Relaxed structures from a DFT study of gaseous InCl2(OH2); name: aquadichloroindium

They can include metastable forms and fragments. An ion may have rearranged or come apart. Learned potentials proposed many of the starting structures.

The neutral form of InCl2(OH2) (2 Cl, 2 H, 1 In and 1 O atoms, doublet), relaxed in ωB97X-D3(BJ):
6
pbc="F F F"
In 0.986 -0.069 -1.061
Cl -0.668 -1.68 -1.595
Cl 2.16 -0.458 0.961
O -0.68 0.965 0.294
H -0.349 0.855 1.196
H -1.45 0.387 0.205

The cation of InCl2(OH2) (2 Cl, 2 H, 1 In and 1 O atoms, charge +1, singlet), relaxed in ωB97X-D3(BJ):
6
pbc="F F F"
In 0.715 -0.663 -0.614
Cl -0.689 -1.486 -2.129
Cl 2.623 -0.322 0.475
O -0.652 0.608 0.559
H -0.4 1.14 1.326
H -1.597 0.723 0.383

The anion of InCl2(OH2) (2 Cl, 2 H, 1 In and 1 O atoms, charge -1, singlet), relaxed in ωB97X-D3(BJ):
6
pbc="F F F"
In 1.155 0.117 -1.336
Cl -0.798 -1.596 -1.364
Cl 1.911 -0.396 1.098
O -0.857 1.005 0.455
H -0.17 0.678 1.059
H -1.241 0.191 0.089
